Relaxed structures: Fm-3m ScSe(100) on Pnma Nd2S3(100)

4 cells of ScSe(100) on 1 of Nd2S3(100), with [011] along [010]; the film is strained by +4.9% and +1.3% in the plane and −0.7% along its normal. The learned potential PET-MAD placed the film on the substrate, for up to three pairs of terminations. DFT then relaxed up to 6 Å on each side of the interface, with the rest of the substrate held and the rest of the film rigid, and the same atoms of each slab alone.

The interface (24 Nd, 36 S, 20 Sc and 20 Se atoms), relaxed in r2SCAN+rVV10:
100
Lattice="4.0437 0 0 0 15.6202 0 0 0 50.4" pbc="T T F"
S 1.01 9.931 7.558
S 3.029 14.542 8.069
S 1.015 3.227 8.419
Nd 1.007 12.523 8.571
Nd 3.033 8.676 9.073
Nd 1.01 0.671 9.38
S 1.01 6.68 9.705
Nd 3.034 4.405 9.947
S 3.034 11.309 10.193
S 3.031 1.632 11.138
S 1.013 13.93 11.274
S 3.032 8.778 12.085
S 1.012 4.423 12.28
Nd 1.011 10.986 12.328
Nd 3.033 14.932 12.993
Nd 1.011 7.121 13.268
Nd 3.033 3.189 13.948
S 3.033 12.198 13.937
S 1.011 1.05 14.081
S 3.033 6.103 14.959
S 1.011 9.517 15.096
S 3.033 14.57 15.974
S 1.011 3.422 16.118
Nd 1.011 12.431 16.107
Nd 3.033 8.499 16.788
Nd 1.011 0.689 17.006
Nd 3.033 4.621 17.687
S 3.033 11.232 17.676
S 1.011 6.76 17.82
S 3.033 1.707 18.698
S 1.011 13.913 18.835
S 3.033 8.86 19.713
Nd 1.011 10.999 19.846
S 1.011 4.388 19.857
Nd 3.033 14.931 20.527
Nd 1.011 7.121 20.745
Nd 3.033 3.189 21.426
S 3.033 12.198 21.415
S 1.011 1.05 21.559
S 3.033 6.103 22.437
S 1.011 9.517 22.574
S 3.033 14.57 23.452
S 1.011 3.422 23.596
Nd 1.011 12.431 23.585
Nd 3.033 8.499 24.266
Nd 1.028 0.688 24.377
Nd 3.045 4.664 25.128
S 2.96 11.033 25.503
S 0.99 7.057 25.585
S 3.07 1.669 26.101
S 1.07 13.885 26.277
S 1.045 4.335 27.165
Nd 0.833 11.209 27.692
Nd 3.137 14.994 27.839
Nd 0.745 6.979 28.434
Nd 3.191 3.023 28.659
S 2.694 9.112 28.82
S 1.278 1.015 29.193
S 2.792 12.605 29.163
S 2.762 5.548 29.61
Se 0.127 3.114 31.716
Sc 2.522 9.129 31.658
Se 0.453 10.959 31.709
Sc 2.406 12.834 31.715
Sc 2.127 1.123 31.758
Se 0.489 7.218 31.783
Se 0.23 14.795 31.781
Sc 2.113 4.988 31.91
Sc 0.259 3.151 34.425
Se 2.41 9.051 34.433
Sc 0.37 10.959 34.447
Se 2.294 1.199 34.462
Se 2.349 5.143 34.515
Sc 0.402 7.149 34.477
Se 2.358 12.916 34.455
Sc 0.293 14.875 34.464
Sc 2.36 1.222 37.171
Se 0.338 3.174 37.171
Sc 2.36 5.127 37.171
Se 0.338 7.079 37.171
Sc 2.36 9.032 37.171
Se 0.338 10.984 37.171
Sc 2.36 12.937 37.171
Se 0.338 14.889 37.171
Se 2.361 1.216 39.807
Se 2.361 5.121 39.807
Se 2.361 9.026 39.807
Se 2.361 12.931 39.807
Sc 0.343 3.169 39.917
Sc 0.343 7.074 39.917
Sc 0.343 10.98 39.917
Sc 0.343 14.885 39.917
Sc 2.361 1.215 42.362
Sc 2.361 5.12 42.362
Sc 2.361 9.025 42.362
Sc 2.361 12.93 42.362
Se 0.34 3.167 42.674
Se 0.34 7.072 42.674
Se 0.34 10.977 42.674
Se 0.34 14.882 42.674

The strained slab of Fm-3m ScSe(100) alone (20 Sc and 20 Se atoms), relaxed in r2SCAN+rVV10:
40
Lattice="4.0437 0 0 0 15.6202 0 0 0 25.6" pbc="T T F"
Se 0.329 3.165 7.238
Se 0.33 7.07 7.236
Se 0.33 10.975 7.237
Se 0.329 14.88 7.237
Sc 2.351 1.212 7.608
Sc 2.351 5.119 7.608
Sc 2.351 9.022 7.607
Sc 2.351 12.927 7.607
Sc 0.33 3.167 10.015
Sc 0.331 7.073 10.014
Sc 0.331 10.978 10.014
Sc 0.331 14.883 10.014
Se 2.352 1.215 10.165
Se 2.352 5.12 10.165
Se 2.353 9.026 10.165
Se 2.352 12.93 10.165
Sc 2.353 1.222 12.806
Se 0.331 3.175 12.806
Sc 2.353 5.127 12.806
Se 0.331 7.08 12.806
Sc 2.353 9.032 12.806
Se 0.331 10.985 12.806
Sc 2.353 12.937 12.806
Se 0.331 14.89 12.806
Se 2.354 1.217 15.443
Se 2.354 5.122 15.443
Se 2.354 9.027 15.443
Se 2.354 12.932 15.443
Sc 0.336 3.17 15.553
Sc 0.336 7.075 15.553
Sc 0.336 10.98 15.553
Sc 0.336 14.885 15.553
Sc 2.354 1.215 17.997
Sc 2.354 5.12 17.997
Sc 2.354 9.025 17.997
Sc 2.354 12.931 17.997
Se 0.333 3.168 18.309
Se 0.333 7.073 18.309
Se 0.333 10.978 18.309
Se 0.333 14.883 18.309
